Relaxed crystal structures

YCu3Cr4O12 (Im-3), relaxed in r2SCAN:
{"group": "Im-3", "cell": {"a": 7.242}, "sites": [["Y", "2a", 0, 0, 0], ["Cu", "6b", 0, 0.5, 0.5], ["Cr", "8c", 0.25, 0.25, 0.25], ["O", "24g", 0, 0.1723, 0.3045]]}
